Relaxed structures: AgGaS2

Films of AgGaS2 with (010) faces were cut to different thicknesses. Each has the bulk's composition, and bare surfaces. Indices refer to the conventional cell of the ordered crystal (Pna21). On the hexagonal axes of the simpler crystal in which Ga and Ag aren't told apart, (010) is of the type {11-20}. The in-plane lattice was held at the bulk's, and all atoms relaxed.

AgGaS2 (Pna21), relaxed in r2SCAN+D3(BJ)-ATM:
{"group": "Pna2_1", "cell": {"a": 6.6, "b": 8.008, "c": 6.456}, "sites": [["Ag", "4a", 0.0852, 0.1264, 0.9996], ["Ga", "4a", 0.0691, 0.6261, 0.0078], ["S", "4a", 0.0592, 0.6086, 0.6542], ["S", "4a", 0.0995, 0.1399, 0.6099]]}

The (010) surface of AgGaS2 (Pna21), 4.0 Å film, relaxed in HSE06:
8
Lattice="6.4873 0 0 0 6.6732 0 0 0 15.1822" pbc="T T F"
S 5.419 3.83 6.044
S 2.38 6.06 6.868
Ga 3.546 4.159 7.068
Ag 6.355 5.612 7.479
Ag 6.355 2.276 7.703
Ga 3.546 0.822 8.114
S 2.38 2.723 8.314
S 5.419 0.493 9.139

The (010) surface of AgGaS2 (Pna21), 4.0 Å film, relaxed in PBEsol:
8
Lattice="6.4239 0 0 0 6.6116 0 0 0 15.1822" pbc="T T F"
S 5.419 3.808 6.046
S 2.316 5.996 6.895
Ga 3.537 4.128 7.091
Ag 6.255 5.546 7.507
Ag 6.255 2.241 7.676
Ga 3.537 0.822 8.091
S 2.316 2.69 8.287
S 5.419 0.503 9.136

The (010) surface of AgGaS2 (Pna21), 4.0 Å film, relaxed in r2SCAN:
8
Lattice="6.4771 0 0 0 6.6326 0 0 0 15.1822" pbc="T T F"
S 5.422 3.805 6.024
S 2.371 6.034 6.878
Ga 3.557 4.145 7.069
Ag 6.323 5.557 7.5
Ag 6.323 2.241 7.682
Ga 3.557 0.829 8.113
S 2.371 2.717 8.304
S 5.422 0.489 9.158

The (010) surface of AgGaS2 (Pna21), 4.0 Å film, relaxed in r2SCAN+D3(BJ)-ATM:
8
Lattice="6.4555 0 0 0 6.6007 0 0 0 15.1822" pbc="T T F"
S 5.403 3.774 6.016
S 2.363 6.02 6.862
Ga 3.545 4.131 7.066
Ag 6.303 5.522 7.498
Ag 6.303 2.221 7.685
Ga 3.545 0.831 8.117
S 2.363 2.719 8.32
S 5.403 0.473 9.166

The (010) surface of AgGaS2 (Pna21), 7.9 Å film, relaxed in HSE06:
16
Lattice="6.4873 0 0 0 6.6732 0 0 0 19.1366" pbc="T T F"
S 5.374 3.477 6.068
S 2.512 5.976 6.71
Ag 0.072 5.45 6.962
Ga 3.54 4.005 7.053
Ag 6.35 2.766 8.309
S 2.45 2.669 8.511
Ga 3.152 0.466 8.564
S 5.463 0.362 8.654
S 2.219 6.311 10.482
S 5.694 4.004 10.625
Ga 6.395 6.207 10.573
Ag 3.106 3.907 10.827
Ga 0.297 2.668 12.083
Ag 3.316 1.223 12.175
S 5.756 0.697 12.426
S 2.13 3.197 13.068

The (010) surface of AgGaS2 (Pna21), 7.9 Å film, relaxed in PBEsol:
16
Lattice="6.4239 0 0 0 6.6116 0 0 0 19.1366" pbc="T T F"
S 5.386 3.425 6.147
S 2.453 5.899 6.743
Ga 3.54 3.966 7.116
Ag 0.079 5.35 7.124
Ag 6.238 2.79 8.432
S 2.374 2.634 8.53
Ga 3.121 0.449 8.584
S 5.439 0.404 8.628
S 2.227 6.207 10.509
S 5.586 3.978 10.607
Ga 6.333 6.162 10.553
Ag 3.026 3.821 10.704
Ag 3.29 1.261 12.013
Ga 0.328 2.646 12.02
S 5.665 0.713 12.394
S 2.174 3.187 12.989

The (010) surface of AgGaS2 (Pna21), 7.9 Å film, relaxed in r2SCAN:
16
Lattice="6.4771 0 0 0 6.6326 0 0 0 19.1366" pbc="T T F"
S 5.385 3.43 6.079
S 2.506 5.933 6.709
Ga 3.552 3.975 7.05
Ag 0.082 5.38 7.04
Ag 6.305 2.8 8.376
S 2.428 2.647 8.49
Ga 3.149 0.454 8.563
S 5.461 0.377 8.656
S 2.222 6.256 10.48
S 5.667 3.986 10.646
Ga 6.387 6.179 10.574
Ag 3.066 3.832 10.761
Ag 3.321 1.253 12.097
Ga 0.313 2.658 12.087
S 5.745 0.7 12.428
S 2.147 3.203 13.057

The (010) surface of AgGaS2 (Pna21), 7.9 Å film, relaxed in r2SCAN+D3(BJ)-ATM:
16
Lattice="6.4555 0 0 0 6.6007 0 0 0 19.1366" pbc="T T F"
S 5.378 3.4 6.085
S 2.5 5.911 6.703
Ga 3.546 3.957 7.049
Ag 0.081 5.356 7.053
Ag 6.276 2.794 8.396
S 2.414 2.639 8.488
Ga 3.135 0.454 8.561
S 5.441 0.377 8.662
S 2.214 6.223 10.475
S 5.642 3.961 10.649
Ga 6.363 6.147 10.576
Ag 3.048 3.807 10.74
Ag 3.309 1.244 12.084
Ga 0.319 2.644 12.088
S 5.728 0.69 12.434
S 2.15 3.201 13.051

The (010) surface of AgGaS2 (Pna21), 11.9 Å film, relaxed in HSE06:
24
Lattice="6.4873 0 0 0 6.6732 0 0 0 23.091" pbc="T T F"
S 5.426 3.557 6.04
S 2.534 6.032 6.67
Ga 3.568 4.063 6.985
Ag 0.087 5.537 6.976
Ag 6.336 2.852 8.308
S 2.441 2.702 8.388
Ga 3.167 0.519 8.527
S 5.472 0.439 8.671
S 2.214 6.351 10.426
Ag 3.205 3.979 10.521
S 5.762 4.053 10.622
Ga 6.401 6.269 10.579
S 5.762 0.717 12.469
Ga 6.401 2.932 12.512
Ag 3.205 0.642 12.57
S 2.214 3.014 12.665
S 5.472 3.776 14.42
Ga 3.167 3.856 14.564
S 2.441 6.039 14.703
Ag 6.336 6.188 14.783
Ga 3.568 0.727 16.106
Ag 0.087 2.2 16.115
S 2.534 2.695 16.421
S 5.426 0.22 17.051

The (010) surface of AgGaS2 (Pna21), 11.9 Å film, relaxed in PBEsol:
24
Lattice="6.4239 0 0 0 6.6116 0 0 0 23.091" pbc="T T F"
S 5.412 3.53 6.137
S 2.463 5.969 6.76
Ga 3.557 4.036 7.108
Ag 0.084 5.442 7.173
Ag 6.253 2.845 8.392
S 2.37 2.678 8.469
Ga 3.134 0.513 8.601
S 5.447 0.478 8.698
Ag 3.183 3.954 10.482
S 2.227 6.271 10.515
S 5.679 4.003 10.602
Ga 6.35 6.207 10.599
S 5.679 0.697 12.489
Ga 6.35 2.901 12.492
Ag 3.183 0.648 12.609
S 2.227 2.965 12.576
S 5.447 3.784 14.393
Ga 3.134 3.819 14.49
S 2.37 5.983 14.622
Ag 6.253 6.151 14.699
Ag 0.084 2.136 15.918
Ga 3.557 0.73 15.983
S 2.463 2.663 16.331
S 5.412 0.224 16.954

The (010) surface of AgGaS2 (Pna21), 11.9 Å film, relaxed in r2SCAN:
24
Lattice="6.4771 0 0 0 6.6326 0 0 0 23.091" pbc="T T F"
S 5.423 3.52 6.046
S 2.523 5.995 6.685
Ga 3.574 4.037 7
Ag 0.092 5.47 7.051
Ag 6.31 2.871 8.34
S 2.423 2.689 8.395
Ga 3.162 0.516 8.54
S 5.468 0.455 8.678
S 2.217 6.311 10.442
Ag 3.206 3.944 10.506
S 5.747 4.027 10.624
Ga 6.397 6.236 10.577
S 5.747 0.711 12.467
Ga 6.397 2.919 12.514
Ag 3.206 0.628 12.585
S 2.217 2.995 12.649
S 5.468 3.771 14.413
Ga 3.162 3.832 14.551
S 2.423 6.006 14.696
Ag 6.31 6.187 14.751
Ag 0.092 2.153 16.04
Ga 3.574 0.721 16.091
S 2.523 2.679 16.406
S 5.423 0.204 17.045

The (010) surface of AgGaS2 (Pna21), 11.9 Å film, relaxed in r2SCAN+D3(BJ)-ATM:
24
Lattice="6.4555 0 0 0 6.6007 0 0 0 23.091" pbc="T T F"
S 5.412 3.49 6.056
S 2.516 5.974 6.687
Ga 3.567 4.02 7.008
Ag 0.091 5.444 7.068
S 2.412 2.684 8.407
Ag 6.287 2.858 8.357
Ga 3.148 0.517 8.546
S 5.448 0.454 8.686
S 2.208 6.28 10.444
Ag 3.197 3.924 10.515
S 5.725 4.002 10.624
Ga 6.375 6.203 10.58
S 5.725 0.702 12.467
Ga 6.375 2.903 12.511
Ag 3.197 0.623 12.576
S 2.208 2.98 12.647
S 5.448 3.754 14.405
Ga 3.148 3.817 14.545
S 2.412 5.984 14.684
Ag 6.287 6.158 14.734
Ag 0.091 2.144 16.023
Ga 3.567 0.719 16.083
S 2.516 2.674 16.404
S 5.412 0.19 17.035
